Relaxed structures from a DFT study of SiF2N(CH3)2 adsorbed on Si-terminated NbSi2(10-12)

They can include metastable forms and reference structures, such as a clean host or a free molecule. Learned potentials proposed many of the starting structures, and made any amorphous part.

A slab (C2F2H6NNb27Si61), relaxed in rev-vdW-DF2 with the first 45 atoms held:
99
Lattice="14.3393 0 0 -4.658 10.7008 0 0 0 25" pbc="T T F"
Si 10.837 1.617 6
Si 6.56 2.243 6.037
Si -0.275 5.184 6
Si 9.787 5.81 6.037
Si 2.952 8.751 6
Si -1.325 9.377 6.037
Si 13.782 0.504 6.487
Si 2.67 4.071 6.487
Si 5.897 7.638 6.487
Nb 8.364 0.541 6.881
Si 4.105 1.081 6.863
Nb 11.592 4.108 6.881
Si 7.332 4.648 6.863
Nb 0.479 7.674 6.881
Si 10.559 8.215 6.863
Nb 0.284 2.986 7.313
Nb 3.511 6.553 7.313
Nb 6.738 10.12 7.313
Nb 1.702 0.082 7.744
Nb 4.929 3.648 7.744
Nb 8.156 7.215 7.744
Si 9.119 3.031 7.763
Si -1.993 6.598 7.763
Si 1.234 10.165 7.763
Si 12.238 1.901 8.138
Si 1.126 5.468 8.138
Si 4.353 9.035 8.138
Si 6.803 2.023 8.588
Si 2.526 2.649 8.626
Si 10.03 5.59 8.588
Si 5.753 6.216 8.626
Si -1.082 9.157 8.588
Si 8.981 9.783 8.626
Si 9.748 0.911 9.076
Si -1.364 4.478 9.076
Si 1.863 8.045 9.076
Nb 4.331 0.947 9.47
Si 0.071 1.487 9.451
Nb 7.558 4.514 9.47
Si 3.298 5.054 9.451
Nb 10.785 8.081 9.47
Si 6.525 8.621 9.451
Nb 10.589 3.393 9.901
Nb -0.523 6.96 9.901
Nb 2.704 10.526 9.901
Nb 12.003 0.492 10.307
Si 5.088 3.429 10.323
Nb 0.895 4.072 10.318
Si 8.309 6.99 10.325
Nb 4.121 7.626 10.309
Si -2.807 10.559 10.319
Si 8.22 2.303 10.714
Si 11.445 5.87 10.712
Si 0.339 9.442 10.7
Si 2.728 2.43 11.243
Si 12.834 3.066 11.181
Si 1.747 6.666 11.155
Si 4.949 10.203 11.182
Si 5.955 5.999 11.26
Si 9.177 9.56 11.253
Si 5.714 1.339 11.692
Si 8.937 4.894 11.713
Si -2.175 8.469 11.711
Nb 0.303 1.369 12.038
Nb 3.532 4.948 12.036
Nb 6.761 8.514 12.041
Si 10.459 1.901 12.216
Si -0.657 5.447 12.225
Si 2.576 9.042 12.206
Nb 3.356 0.211 12.388
Nb 6.585 3.774 12.409
Nb 9.816 7.339 12.411
Si 12.26 0.214 12.944
Nb 7.958 0.886 12.873
Si 1.168 3.724 12.918
Nb 11.198 4.452 12.871
Si 4.373 7.364 12.937
Nb 0.106 8.034 12.887
Si 4.207 2.629 13.205
Si 7.429 6.202 13.214
Si -3.689 9.762 13.21
Si 12.781 2.572 13.574
Si 8.916 3.299 13.607
Si 1.634 6.003 13.571
Si -2.195 6.87 13.595
Si 4.934 9.747 13.578
Si 1.017 10.441 13.604
Si 0.987 7.877 15.33
N 1.626 6.077 15.506
H -0.376 5.333 15.559
H 3.684 6.523 15.79
H 0.891 4.122 15.922
F 2.327 8.626 15.859
H 3.243 4.802 16.015
C 0.585 5.17 16.068
C 2.924 5.842 16.188
F 0.011 7.994 16.616
H 0.462 5.38 17.14
H 2.809 6.018 17.268

A slab (C2F2H6NNb27Si61), relaxed in rev-vdW-DF2 with the first 45 atoms held:
99
Lattice="14.3393 0 0 -4.658 10.7008 0 0 0 25" pbc="T T F"
Si 10.837 1.617 6
Si 6.56 2.243 6.037
Si -0.275 5.184 6
Si 9.787 5.81 6.037
Si 2.952 8.751 6
Si -1.325 9.377 6.037
Si 13.782 0.504 6.487
Si 2.67 4.071 6.487
Si 5.897 7.638 6.487
Nb 8.364 0.541 6.881
Si 4.105 1.081 6.863
Nb 11.592 4.108 6.881
Si 7.332 4.648 6.863
Nb 0.479 7.674 6.881
Si 10.559 8.215 6.863
Nb 0.284 2.986 7.313
Nb 3.511 6.553 7.313
Nb 6.738 10.12 7.313
Nb 1.702 0.082 7.744
Nb 4.929 3.648 7.744
Nb 8.156 7.215 7.744
Si 9.119 3.031 7.763
Si -1.993 6.598 7.763
Si 1.234 10.165 7.763
Si 12.238 1.901 8.138
Si 1.126 5.468 8.138
Si 4.353 9.035 8.138
Si 6.803 2.023 8.588
Si 2.526 2.649 8.626
Si 10.03 5.59 8.588
Si 5.753 6.216 8.626
Si -1.082 9.157 8.588
Si 8.981 9.783 8.626
Si 9.748 0.911 9.076
Si -1.364 4.478 9.076
Si 1.863 8.045 9.076
Nb 4.331 0.947 9.47
Si 0.071 1.487 9.451
Nb 7.558 4.514 9.47
Si 3.298 5.054 9.451
Nb 10.785 8.081 9.47
Si 6.525 8.621 9.451
Nb 10.589 3.393 9.901
Nb -0.523 6.96 9.901
Nb 2.704 10.526 9.901
Nb 12.005 0.491 10.308
Si 5.088 3.434 10.339
Nb 0.89 4.062 10.307
Si 8.314 6.99 10.325
Nb 4.118 7.628 10.304
Si -2.804 10.557 10.319
Si 8.219 2.294 10.718
Si 11.446 5.872 10.71
Si 0.338 9.434 10.701
Si 12.838 3.066 11.179
Si 5.939 5.979 11.243
Si 1.715 6.638 11.164
Si 4.948 10.198 11.175
Si 2.704 2.434 11.253
Si 9.18 9.564 11.265
Si 5.716 1.319 11.711
Si 8.946 4.876 11.708
Si -2.185 8.455 11.705
Nb 0.314 1.379 12.043
Nb 3.522 4.964 12.017
Nb 6.759 8.516 12.039
Si 10.477 1.886 12.203
Si -0.654 5.464 12.208
Si 2.589 9.018 12.203
Nb 3.357 0.196 12.388
Nb 9.811 7.333 12.414
Nb 6.596 3.757 12.472
Si 12.261 0.226 12.947
Nb 7.961 0.878 12.882
Si 1.162 3.796 12.938
Nb 11.202 4.45 12.868
Si 4.393 7.339 12.946
Nb 0.069 8.018 12.853
Si 7.434 6.224 13.166
Si -3.661 9.772 13.21
Si 4.213 2.704 13.275
Si 12.804 2.586 13.576
Si 8.978 3.281 13.596
Si 1.683 6.185 13.55
Si -2.195 6.861 13.6
Si 4.937 9.737 13.571
Si 1.033 10.379 13.556
Si 6.149 3.414 15.017
N 4.311 2.895 15.244
H 3.701 4.937 15.223
H 4.667 0.852 15.734
H 2.42 3.768 15.678
C 3.489 4.014 15.778
H 2.978 1.401 15.948
F 6.842 2.215 15.874
C 4.036 1.685 16.061
F 6.221 4.636 16.082
H 3.737 4.174 16.837
H 4.251 1.9 17.118

A slab (C2F2H6NNb27Si61), relaxed in rev-vdW-DF2 with the first 45 atoms held:
99
Lattice="14.3393 0 0 -4.658 10.7008 0 0 0 25" pbc="T T F"
Si 10.837 1.617 6
Si 6.56 2.243 6.037
Si -0.275 5.184 6
Si 9.787 5.81 6.037
Si 2.952 8.751 6
Si -1.325 9.377 6.037
Si 13.782 0.504 6.487
Si 2.67 4.071 6.487
Si 5.897 7.638 6.487
Nb 8.364 0.541 6.881
Si 4.105 1.081 6.863
Nb 11.592 4.108 6.881
Si 7.332 4.648 6.863
Nb 0.479 7.674 6.881
Si 10.559 8.215 6.863
Nb 0.284 2.986 7.313
Nb 3.511 6.553 7.313
Nb 6.738 10.12 7.313
Nb 1.702 0.082 7.744
Nb 4.929 3.648 7.744
Nb 8.156 7.215 7.744
Si 9.119 3.031 7.763
Si -1.993 6.598 7.763
Si 1.234 10.165 7.763
Si 12.238 1.901 8.138
Si 1.126 5.468 8.138
Si 4.353 9.035 8.138
Si 6.803 2.023 8.588
Si 2.526 2.649 8.626
Si 10.03 5.59 8.588
Si 5.753 6.216 8.626
Si -1.082 9.157 8.588
Si 8.981 9.783 8.626
Si 9.748 0.911 9.076
Si -1.364 4.478 9.076
Si 1.863 8.045 9.076
Nb 4.331 0.947 9.47
Si 0.071 1.487 9.451
Nb 7.558 4.514 9.47
Si 3.298 5.054 9.451
Nb 10.785 8.081 9.47
Si 6.525 8.621 9.451
Nb 10.589 3.393 9.901
Nb -0.523 6.96 9.901
Nb 2.704 10.526 9.901
Nb 12.002 0.489 10.307
Si 5.08 3.432 10.319
Nb 0.893 4.063 10.309
Si 8.32 6.987 10.319
Nb 4.125 7.633 10.312
Si -2.8 10.556 10.319
Si 8.224 2.314 10.698
Si 11.448 5.866 10.714
Si 0.336 9.431 10.713
Si 4.95 10.174 11.125
Si 12.836 3.06 11.166
Si 1.724 6.635 11.179
Si 9.185 9.558 11.248
Si 2.727 2.437 11.254
Si 5.948 5.999 11.27
Si 5.71 1.341 11.696
Si 8.933 4.887 11.711
Si -2.181 8.459 11.712
Nb 0.303 1.376 12.049
Nb 3.535 4.946 12.04
Nb 6.774 8.506 12.027
Si 10.463 1.906 12.213
Si -0.646 5.471 12.225
Si 2.575 9.006 12.225
Nb 3.35 0.21 12.41
Nb 6.583 3.767 12.402
Nb 9.81 7.333 12.409
Si 12.269 0.3 12.914
Nb 7.981 0.859 12.878
Si 1.161 3.819 12.939
Nb 11.183 4.448 12.872
Si 4.407 7.435 12.931
Nb 0.075 8.012 12.869
Si 4.195 2.631 13.215
Si 7.439 6.189 13.214
Si -3.69 9.761 13.211
Si 1.008 10.427 13.541
Si 12.923 2.736 13.576
Si 8.91 3.274 13.62
Si 1.747 6.215 13.584
Si -2.202 6.866 13.612
Si 5.277 9.981 13.591
Si 8.116 0.024 15.335
N 5.223 9.974 15.529
H 10.703 1.241 15.604
H 4.652 7.949 15.822
F 2.647 9.432 15.898
H 7.208 10.621 15.943
H 6.398 8.283 16.04
C 10.832 0.266 16.097
C 5.381 8.668 16.214
F 8.064 1.037 16.595
H 10.634 0.385 17.172
H 5.214 8.794 17.294

A slab (C2F2H6NNb27Si61), relaxed in rev-vdW-DF2 with the first 45 atoms held:
99
Lattice="14.3393 0 0 -4.658 10.7008 0 0 0 25" pbc="T T F"
Si 10.837 1.617 6
Si 6.56 2.243 6.037
Si -0.275 5.184 6
Si 9.787 5.81 6.037
Si 2.952 8.751 6
Si -1.325 9.377 6.037
Si 13.782 0.504 6.487
Si 2.67 4.071 6.487
Si 5.897 7.638 6.487
Nb 8.364 0.541 6.881
Si 4.105 1.081 6.863
Nb 11.592 4.108 6.881
Si 7.332 4.648 6.863
Nb 0.479 7.674 6.881
Si 10.559 8.215 6.863
Nb 0.284 2.986 7.313
Nb 3.511 6.553 7.313
Nb 6.738 10.12 7.313
Nb 1.702 0.082 7.744
Nb 4.929 3.648 7.744
Nb 8.156 7.215 7.744
Si 9.119 3.031 7.763
Si -1.993 6.598 7.763
Si 1.234 10.165 7.763
Si 12.238 1.901 8.138
Si 1.126 5.468 8.138
Si 4.353 9.035 8.138
Si 6.803 2.023 8.588
Si 2.526 2.649 8.626
Si 10.03 5.59 8.588
Si 5.753 6.216 8.626
Si -1.082 9.157 8.588
Si 8.981 9.783 8.626
Si 9.748 0.911 9.076
Si -1.364 4.478 9.076
Si 1.863 8.045 9.076
Nb 4.331 0.947 9.47
Si 0.071 1.487 9.451
Nb 7.558 4.514 9.47
Si 3.298 5.054 9.451
Nb 10.785 8.081 9.47
Si 6.525 8.621 9.451
Nb 10.589 3.393 9.901
Nb -0.523 6.96 9.901
Nb 2.704 10.526 9.901
Nb 12.004 0.495 10.306
Si 5.096 3.427 10.321
Nb 0.898 4.061 10.312
Si 8.31 6.989 10.324
Nb 4.127 7.624 10.306
Si -2.795 10.565 10.322
Si 8.227 2.302 10.706
Si 11.444 5.868 10.712
Si 0.345 9.438 10.706
Si 1.741 6.622 11.141
Si 12.834 3.064 11.18
Si 9.175 9.565 11.236
Si 4.95 10.197 11.175
Si 2.726 2.435 11.268
Si 5.96 5.999 11.26
Si 5.713 1.346 11.698
Si 8.932 4.896 11.722
Si -2.181 8.479 11.696
Nb 0.309 1.383 12.037
Nb 3.545 4.946 12.038
Nb 6.763 8.518 12.04
Si 10.466 1.902 12.222
Si -0.646 5.44 12.212
Si 2.571 9.045 12.233
Nb 3.375 0.204 12.404
Nb 6.587 3.772 12.416
Nb 9.812 7.348 12.413
Nb 7.973 0.906 12.849
Si 12.273 0.226 12.938
Nb 11.195 4.445 12.87
Si 4.375 7.394 12.94
Nb 0.076 8.018 12.864
Si 1.159 3.788 12.954
Si 4.214 2.62 13.219
Si 7.423 6.208 13.22
Si -3.725 9.787 13.195
Si 1.74 6.185 13.519
Si -2.207 6.829 13.545
Si 12.81 2.598 13.58
Si 8.924 3.288 13.609
Si 4.974 9.793 13.574
Si 1.05 10.402 13.695
Si -0.375 8.736 15.299
H 2.478 8.675 15.623
N 0.899 10.101 15.64
F -1.718 9.53 15.756
H 4.188 0.979 16.016
H 2.953 10.32 16.142
C 2.163 9.557 16.201
C 5.125 0.583 16.425
H 5.903 1.36 16.366
F -0.118 7.755 16.565
H 2.002 9.259 17.247
H 4.971 0.294 17.475
